Relaxed structures from a DFT study of TiNBr adsorbed on N/Ti-terminated TiN(100)

They can include metastable forms and reference structures, such as a clean host or a free molecule. Learned potentials proposed many of the starting structures, and made any amorphous part.

A slab (BrN49Ti49, net moment 1 μB), relaxed in rev-vdW-DF2 with the first 48 atoms held:
99
Lattice="10.7848 0 0 -4.148 9.9552 0 0 0 22.5" pbc="T T F"
N 0.01 0 6
Ti 2.084 0.415 6
N 4.158 0.83 6
Ti 6.232 1.244 6
N 8.306 1.659 6
Ti -0.405 2.074 6
N 1.669 2.489 6
Ti 3.743 2.904 6
N 5.817 3.318 6
Ti 7.891 3.733 6
N -0.82 4.148 6
Ti 1.254 4.563 6
N 3.328 4.978 6
Ti 5.402 5.392 6
N 7.476 5.807 6
Ti -1.234 6.222 6
N 0.84 6.637 6
Ti 2.914 7.052 6
N 4.988 7.466 6
Ti 7.062 7.881 6
N -1.649 8.296 6
Ti 0.425 8.711 6
N 2.499 9.126 6
Ti 4.573 9.54 6
Ti 0.01 0 8.115
N 2.084 0.415 8.115
Ti 4.158 0.83 8.115
N 6.232 1.244 8.115
Ti 8.306 1.659 8.115
N -0.405 2.074 8.115
Ti 1.669 2.489 8.115
N 3.743 2.904 8.115
Ti 5.817 3.318 8.115
N 7.891 3.733 8.115
Ti -0.82 4.148 8.115
N 1.254 4.563 8.115
Ti 3.328 4.978 8.115
N 5.402 5.392 8.115
Ti 7.476 5.807 8.115
N -1.234 6.222 8.115
Ti 0.84 6.637 8.115
N 2.914 7.052 8.115
Ti 4.988 7.466 8.115
N 7.062 7.881 8.115
Ti -1.649 8.296 8.115
N 0.425 8.711 8.115
Ti 2.499 9.126 8.115
N 4.573 9.54 8.115
Ti 2.064 0.41 10.23
N 4.158 0.828 10.24
Ti 6.253 1.206 10.219
N 8.306 1.659 10.25
Ti -0.41 2.056 10.229
N 1.669 2.488 10.239
Ti 3.745 2.895 10.208
N 5.815 3.312 10.241
Ti 7.891 3.73 10.219
N -0.82 4.148 10.24
Ti 1.252 4.559 10.213
N 3.325 4.981 10.24
Ti 5.402 5.403 10.216
N 7.476 5.811 10.239
Ti -1.241 6.224 10.212
N 0.838 6.636 10.241
Ti 2.913 7.093 10.218
N 4.985 7.468 10.248
Ti 7.041 7.897 10.229
N -1.644 8.296 10.246
Ti 0.459 8.72 10.214
N 2.503 9.127 10.268
Ti 4.559 9.538 10.317
N -4.147 9.953 10.252
Ti 4.142 0.841 12.23
Ti 1.671 2.504 12.234
Ti 5.797 3.331 12.227
Ti -0.807 4.16 12.232
Ti 3.311 4.957 12.225
Ti 7.49 5.803 12.232
Ti 0.835 6.623 12.232
Ti -1.648 8.277 12.234
Ti 0.116 0.024 12.317
N 6.209 1.272 12.33
Ti 8.29 1.747 12.271
N 2.898 7.017 12.331
Ti 5 7.38 12.27
N 2.114 0.42 12.366
N -0.398 2.094 12.362
N 3.744 2.905 12.374
N 7.887 3.74 12.387
N 1.253 4.565 12.378
N 5.397 5.385 12.385
N -1.236 6.221 12.378
N 7.072 7.868 12.362
N 0.4 8.702 12.364
N 4.583 9.544 12.419
Ti 2.42 9.112 12.639
N 2.784 9.181 14.443
Ti 4.524 9.531 14.35
Br 0.23 0.053 15.187

A slab (BrN49Ti49, net moment 1 μB), relaxed in rev-vdW-DF2 with the first 48 atoms held:
99
Lattice="10.7848 0 0 -4.148 9.9552 0 0 0 22.5" pbc="T T F"
N 0.01 0 6
Ti 2.084 0.415 6
N 4.158 0.83 6
Ti 6.232 1.244 6
N 8.306 1.659 6
Ti -0.405 2.074 6
N 1.669 2.489 6
Ti 3.743 2.904 6
N 5.817 3.318 6
Ti 7.891 3.733 6
N -0.82 4.148 6
Ti 1.254 4.563 6
N 3.328 4.978 6
Ti 5.402 5.392 6
N 7.476 5.807 6
Ti -1.234 6.222 6
N 0.84 6.637 6
Ti 2.914 7.052 6
N 4.988 7.466 6
Ti 7.062 7.881 6
N -1.649 8.296 6
Ti 0.425 8.711 6
N 2.499 9.126 6
Ti 4.573 9.54 6
Ti 0.01 0 8.115
N 2.084 0.415 8.115
Ti 4.158 0.83 8.115
N 6.232 1.244 8.115
Ti 8.306 1.659 8.115
N -0.405 2.074 8.115
Ti 1.669 2.489 8.115
N 3.743 2.904 8.115
Ti 5.817 3.318 8.115
N 7.891 3.733 8.115
Ti -0.82 4.148 8.115
N 1.254 4.563 8.115
Ti 3.328 4.978 8.115
N 5.402 5.392 8.115
Ti 7.476 5.807 8.115
N -1.234 6.222 8.115
Ti 0.84 6.637 8.115
N 2.914 7.052 8.115
Ti 4.988 7.466 8.115
N 7.062 7.881 8.115
Ti -1.649 8.296 8.115
N 0.425 8.711 8.115
Ti 2.499 9.126 8.115
N 4.573 9.54 8.115
N 0.009 -0.001 10.241
Ti 2.084 0.456 10.218
N 4.156 0.832 10.248
Ti 6.212 1.26 10.229
N 8.311 1.66 10.246
Ti -0.37 2.083 10.214
Ti 7.871 3.728 10.23
N -0.82 4.146 10.24
Ti 1.275 4.525 10.219
N 3.328 4.978 10.249
Ti 5.398 5.375 10.229
N 7.476 5.806 10.239
Ti -1.233 6.213 10.208
N 0.837 6.63 10.241
Ti 2.913 7.049 10.219
N 4.987 7.466 10.24
Ti 7.059 7.877 10.213
N -1.653 8.299 10.24
Ti 0.425 8.721 10.216
N 2.498 9.129 10.239
Ti 4.566 9.543 10.212
N 1.673 2.491 10.269
Ti 3.729 2.901 10.317
N 5.808 3.316 10.252
Ti 8.307 1.64 12.234
Ti -0.836 4.159 12.23
Ti 7.478 5.822 12.234
Ti 0.819 6.649 12.227
Ti 5 7.478 12.232
Ti -1.667 8.275 12.225
Ti 2.512 9.122 12.232
Ti -4.143 9.942 12.232
N 2.068 0.38 12.331
Ti 4.17 0.743 12.269
Ti 5.923 3.342 12.317
N 1.231 4.59 12.33
Ti 3.312 5.066 12.271
N 6.242 1.231 12.362
N -0.429 2.065 12.365
N 3.754 2.908 12.419
N 7.92 3.738 12.366
N 5.409 5.412 12.361
N -1.234 6.224 12.374
N 2.91 7.059 12.387
N 7.061 7.883 12.378
N 0.42 8.703 12.385
N 4.572 9.54 12.378
Ti 1.589 2.474 12.638
Ti 3.691 2.894 14.35
N 1.952 2.542 14.442
Br 6.035 3.37 15.186

A slab (BrN49Ti49), relaxed in rev-vdW-DF2 with the first 48 atoms held:
99
Lattice="10.7848 0 0 -4.148 9.9552 0 0 0 22.5" pbc="T T F"
N 0.01 0 6
Ti 2.084 0.415 6
N 4.158 0.83 6
Ti 6.232 1.244 6
N 8.306 1.659 6
Ti -0.405 2.074 6
N 1.669 2.489 6
Ti 3.743 2.904 6
N 5.817 3.318 6
Ti 7.891 3.733 6
N -0.82 4.148 6
Ti 1.254 4.563 6
N 3.328 4.978 6
Ti 5.402 5.392 6
N 7.476 5.807 6
Ti -1.234 6.222 6
N 0.84 6.637 6
Ti 2.914 7.052 6
N 4.988 7.466 6
Ti 7.062 7.881 6
N -1.649 8.296 6
Ti 0.425 8.711 6
N 2.499 9.126 6
Ti 4.573 9.54 6
Ti 0.01 0 8.115
N 2.084 0.415 8.115
Ti 4.158 0.83 8.115
N 6.232 1.244 8.115
Ti 8.306 1.659 8.115
N -0.405 2.074 8.115
Ti 1.669 2.489 8.115
N 3.743 2.904 8.115
Ti 5.817 3.318 8.115
N 7.891 3.733 8.115
Ti -0.82 4.148 8.115
N 1.254 4.563 8.115
Ti 3.328 4.978 8.115
N 5.402 5.392 8.115
Ti 7.476 5.807 8.115
N -1.234 6.222 8.115
Ti 0.84 6.637 8.115
N 2.914 7.052 8.115
Ti 4.988 7.466 8.115
N 7.062 7.881 8.115
Ti -1.649 8.296 8.115
N 0.425 8.711 8.115
Ti 2.499 9.126 8.115
N 4.573 9.54 8.115
Ti 2.091 0.425 10.224
Ti 6.235 1.245 10.2
N 8.326 1.646 10.23
Ti -0.382 2.07 10.217
N 5.829 3.311 10.213
Ti 7.892 3.73 10.2
N -0.817 4.149 10.232
Ti 1.268 4.569 10.197
Ti -1.257 6.226 10.213
N 0.821 6.649 10.235
Ti 2.913 7.036 10.197
Ti 7.055 7.871 10.224
N -1.655 8.3 10.239
Ti 0.412 8.73 10.213
N 2.499 9.123 10.232
Ti 4.586 9.521 10.217
N -4.131 9.951 10.241
N 4.162 0.846 10.254
N 1.683 2.499 10.258
Ti 3.756 2.938 10.293
N 3.315 4.986 10.268
Ti 5.375 5.367 10.293
N 7.463 5.797 10.254
N 4.983 7.45 10.258
Ti 8.369 1.617 12.223
Ti 6.004 3.194 12.205
Ti -0.824 4.143 12.218
Ti 0.762 6.689 12.222
Ti -1.666 8.307 12.235
Ti 2.502 9.132 12.218
Ti -4.122 9.944 12.235
Ti 4.163 0.801 12.255
N 6.267 1.207 12.334
Ti 1.645 2.473 12.262
N 7.939 3.715 12.334
N 1.177 4.573 12.324
Ti 7.505 5.814 12.255
N 2.874 7.119 12.324
Ti 4.993 7.495 12.262
N 2.095 0.429 12.394
N -0.382 2.069 12.382
Ti 3.095 5.133 12.426
N -1.258 6.226 12.38
N 7.053 7.865 12.394
N 0.413 8.731 12.38
N 4.587 9.521 12.382
N 3.826 2.953 12.54
N 5.388 5.297 12.54
Ti 4.596 4.132 14.165
N 3.187 5.072 14.397
Br 6.372 2.949 15.46
